Relaxed structures: Fm-3m Pd(100) on Cmcm SnSe(010)

5 cells of Pd(100) on 2 of SnSe(010), with [031] along [101]; the film is strained by −2.3% and −3.0% in the plane and +3.9% along its normal. The learned potential PET-MAD placed the film on the substrate, for up to three pairs of terminations. DFT then relaxed up to 6 Å on each side of the interface, with the rest of the substrate held and the rest of the film rigid, and the same atoms of each slab alone.

The interface (Pd30Se16Sn16), relaxed in r2SCAN+rVV10:
62
Lattice="4.2284 4.2553 0 -4.2284 4.2553 0 0 0 46.08" pbc="T T F"
Sn -3.308 4.089 6.59
Sn 0.921 4.089 6.59
Se -1.036 2.057 6.836
Se -1.036 6.312 6.836
Se -3.156 4.179 9.29
Se 1.073 4.179 9.29
Sn -1.209 1.939 9.538
Sn -1.209 6.195 9.538
Sn 1.057 2.128 12.527
Sn 1.057 6.383 12.527
Se -1.057 4.255 12.773
Se 3.171 4.255 12.773
Se 1.057 2.128 15.232
Se 1.057 6.383 15.232
Sn -1.057 4.255 15.479
Sn 3.171 4.255 15.479
Sn -3.171 4.255 18.395
Sn 1.057 4.255 18.395
Se -1.057 2.128 18.641
Se -1.057 6.383 18.641
Se -3.171 4.255 21.101
Se 1.057 4.255 21.101
Sn -1.057 2.128 21.347
Sn -1.057 6.383 21.347
Sn 0.567 1.947 24.22
Sn 0.757 5.976 24.22
Se 2.895 4.206 24.442
Se -1.169 4.088 24.821
Se 0.899 1.883 26.991
Se 0.868 6.409 26.971
Sn 2.862 3.779 27.165
Sn -1.295 4.159 27.562
Pd 0.636 5.074 29.203
Pd -0.242 2.49 29.315
Pd -2.824 3.385 29.523
Pd -1.9 5.961 29.462
Pd 3.147 4.271 29.6
Pd 0.607 0.862 31.526
Pd 1.419 3.402 31.477
Pd -1.067 4.231 31.45
Pd 2.281 5.947 31.507
Pd -0.248 6.769 31.517
Pd -0.251 2.544 33.522
Pd -2.784 3.392 33.517
Pd 3.127 4.238 33.524
Pd 0.59 5.092 33.52
Pd -1.945 5.942 33.518
Pd 0.591 0.837 35.541
Pd 1.437 3.39 35.541
Pd -1.1 4.241 35.541
Pd 2.283 5.943 35.541
Pd -0.255 6.794 35.541
Pd -0.259 2.533 37.555
Pd -2.796 3.384 37.555
Pd 3.124 4.235 37.555
Pd 0.587 5.087 37.555
Pd -1.95 5.938 37.555
Pd 0.587 0.832 39.559
Pd 1.433 3.385 39.559
Pd -1.104 4.236 39.559
Pd 2.279 5.938 39.559
Pd -0.258 6.789 39.559

The strained slab of Fm-3m Pd(100) alone (Pd30), relaxed in r2SCAN+rVV10:
30
Lattice="4.2284 4.2553 0 -4.2284 4.2553 0 0 0 23.04" pbc="T T F"
Pd -0.282 2.534 6.492
Pd -2.82 3.384 6.492
Pd 3.101 4.237 6.493
Pd 0.563 5.087 6.492
Pd -1.974 5.939 6.492
Pd 0.562 0.832 8.488
Pd 1.407 3.385 8.488
Pd -1.13 4.236 8.486
Pd 2.253 5.939 8.488
Pd -0.284 6.789 8.488
Pd -0.285 2.534 10.501
Pd -2.822 3.385 10.501
Pd 3.098 4.236 10.501
Pd 0.56 5.087 10.501
Pd -1.976 5.938 10.501
Pd 0.56 0.831 12.52
Pd 1.405 3.384 12.52
Pd -1.132 4.235 12.52
Pd 2.251 5.938 12.52
Pd -0.286 6.788 12.52
Pd -0.29 2.527 14.534
Pd -2.827 3.379 14.534
Pd 3.093 4.23 14.534
Pd 0.556 5.081 14.534
Pd -1.981 5.932 14.534
Pd 0.556 0.826 16.538
Pd 1.401 3.379 16.538
Pd -1.136 4.23 16.538
Pd 2.247 5.932 16.538
Pd -0.29 6.783 16.538
